Crystal record: NaAuCdS2 (P3m1)

NaAuCdS2 was modelled from NaCuCdS2 (P3m1; itself a constructed crystal) by replacing Cu by Au.

How was it computed?
r2SCAN: meta-GGA DFT (VASP), gave the structure
PBEsol: plane-wave DFT (VASP), relaxed for itself
PET-OMat-S: machine-learned potential, relaxed for itself
PBE0-1/3: hybrid DFT (VASP), at the r2SCAN geometry

Computing times, on virtual CPUs of a shared Intel Xeon server
Method | k-points | One run
r2SCAN (VASP) | 8×8×4 | not given
r2SCAN (GPAW) | 8×8×4 | 2.3 min on 2 CPUs
PBEsol (VASP) | 8×8×4 | not given
TASK (GPAW) | 8×8×4 | 72 s on 2 CPUs
r2SCAN+D3(BJ) (GPAW) | 8×8×4 | 3.7 min on 2 CPUs
PBE0-1/3 (VASP) | 4×4×2 | not given
HSE06 (Quantum ESPRESSO) | 4×4×2 | not given
PET-OMat-S | n/a | under 1 s on 1 CPU
One run is the wall time to compute the 5-atom cell from scratch, at fixed geometry with those k-points, plus any analysis of its bands, orbitals and charges, which differs between methods.

A machine-learned potential finds that this structure, once disturbed, distorts and gains at least 70 meV per atom. The formation energy's elemental references include the S8 molecule. PBE0-1/3 is a global hybrid on PBE, with a third of exact exchange in place of PBE0's quarter. PBE0-1/3 typically makes a semiconductor's gap 1.1 eV too wide.

Where are the atoms?
data_NaAuCdS2
_symmetry_space_group_name_H-M 'P3m1'
_symmetry_Int_Tables_number 156
_cell_length_a 4.185
_cell_length_b 4.185
_cell_length_c 7.359
_cell_angle_alpha 90
_cell_angle_beta 90
_cell_angle_gamma 120
loop_
_atom_site_label
_atom_site_fract_x
_atom_site_fract_y
_atom_site_fract_z
Na1 0 0 0.0001
S1 0.3333 0.6667 0.7601
S2 0.6667 0.3333 0.27
Au1 0.3333 0.6667 0.2672
Cd1 0.6667 0.3333 0.6211

Cd has 4 S at 2.58 to 2.62 Å.

What does the calculation predict?
Property | r2SCAN | PBEsol | PET-OMat-S | PBE0-1/3
Band gap (eV) | 0.00 | 0.00 | n/a | 1.12
Formation energy (eV/atom) | −0.676 | −0.538 | −0.560 | n/a
Volume per atom (Å³) | 22.32 | 21.95 | 23.16 | n/a
Highest TO phonon at Γ (cm⁻¹) | n/a | 236 | 229 | n/a

It has no band gap in r2SCAN.

What is known of its stability?
At 0 K, PBEsol finds it unstable against strain.